Relaxed crystal structures

CaAgVO4 (Pnma), relaxed in r2SCAN:
{"group": "Pnma", "cell": {"a": 7.035, "b": 5.896, "c": 9.346}, "sites": [["Ag", "4c", 0.2166, 0.25, 0.062], ["Ca", "4c", 0.4988, 0.25, 0.7651], ["V", "4c", 0.2417, 0.25, 0.3967], ["O", "4c", 0.0316, 0.25, 0.4844], ["O", "4c", 0.4191, 0.25, 0.5207], ["O", "8d", 0.2434, 0.509, 0.79]]}

CaAlO(BO3) (C2/c), relaxed in r2SCAN:
{"group": "C2/c", "cell": {"a": 15.181, "b": 8.345, "c": 5.74, "beta": 94.6}, "sites": [["Ca", "8f", 0.0945, 0.1414, 0.9786], ["Al", "8f", 0.2035, 0.4884, 0.2728], ["B", "8f", 0.109, 0.2632, 0.5132], ["O", "8f", 0.2651, 0.4675, 0.0331], ["O", "8f", 0.1371, 0.314, 0.302], ["O", "8f", 0.1303, 0.349, 0.716], ["O", "8f", 0.0595, 0.1286, 0.5313]]}

CaAlO(BO3) (Pccn), relaxed in r2SCAN:
{"group": "Pccn", "cell": {"a": 8.339, "b": 15.109, "c": 5.739}, "sites": [["Ca", "8e", 0.1082, 0.1562, 1.0087], ["Al", "8e", 0.7618, 0.0461, 0.2815], ["B", "8e", 0.9866, 0.1411, 0.5421], ["O", "8e", 0.7824, 0.9845, 0.0288], ["O", "8e", 0.9362, 0.1128, 0.3248], ["O", "8e", 0.9009, 0.1196, 0.7403], ["O", "8e", 0.1209, 0.191, 0.5712]]}

CaAlO(BO3) (P63), relaxed in r2SCAN:
{"group": "P6_3", "cell": {"a": 12.204, "c": 5.143}, "sites": [["Ca", "6c", 0.5791, 0.6035, 0.22], ["Al", "6c", 0.5017, 0.7355, 0.7471], ["B", "6c", 0.5865, 0.844, 0.2436], ["O", "6c", 0.4251, 0.8238, 0.7616], ["O", "6c", 0.5905, 0.7779, 0.4606], ["O", "6c", 0.6041, 0.794, 0.0143], ["O", "6c", 0.5664, 0.9429, 0.2576]]}

CaBeSiO4 (Cc), relaxed in r2SCAN:
{"group": "Cc", "cell": {"a": 4.785, "b": 8.121, "c": 7.912, "beta": 91.83}, "sites": [["Ca", "4a", 0.03, 0.0061, 0.25], ["Be", "4a", 0.4856, 0.199, 0.0902], ["Si", "4a", 0.4845, 0.149, 0.4786], ["O", "4a", 0.3942, 0.2058, 0.288], ["O", "4a", 0.323, 0.728, 0.1048], ["O", "4a", 0.3232, 0.3597, 1.006], ["O", "4a", 0.3571, 0.0357, 0.0034]]}

CaAlO(BO3) (Cccm), relaxed in r2SCAN:
{"group": "Cccm", "cell": {"a": 8.263, "b": 15.34, "c": 5.743}, "sites": [["Ca", "8l", 0.1431, 0.0931, 0], ["Al", "8h", 0, 0.293, 0.25], ["B", "8l", 0.2369, 0.611, 0], ["O", "8l", 0.0303, 0.2322, 0], ["O", "8l", 0.132, 0.9422, 0], ["O", "16m", 0.1698, 0.3626, 0.2907]]}

CaAlO(BO3) (Ccc2), relaxed in HSEsol:
{"group": "Ccc2", "cell": {"a": 8.197, "b": 15.133, "c": 5.723}, "sites": [["Ca", "8d", 0.3575, 0.4071, 0], ["Al", "8d", 0.0144, 0.2939, 0.2726], ["B", "8d", 0.2372, 0.39, 0.536], ["O", "8d", 0.0317, 0.233, 0.019], ["O", "8d", 0.1893, 0.3614, 0.3181], ["O", "8d", 0.1507, 0.3672, 0.7326], ["O", "8d", 0.3695, 0.4423, 0.5667]]}

CaAlAsO4 (Ccc2), relaxed in r2SCAN:
{"group": "Ccc2", "cell": {"a": 8.357, "b": 16.041, "c": 5.867}, "sites": [["Ca", "8d", 0.3666, 0.3999, 0], ["Al", "8d", 0.0226, 0.2861, 0.2787], ["As", "8d", 0.1752, 0.4276, 0.5308], ["O", "8d", 0.0239, 0.2302, 0.025], ["O", "8d", 0.1985, 0.3505, 0.3087], ["O", "8d", 0.1369, 0.3607, 0.7666], ["O", "8d", 0.3733, 0.449, 0.607]]}
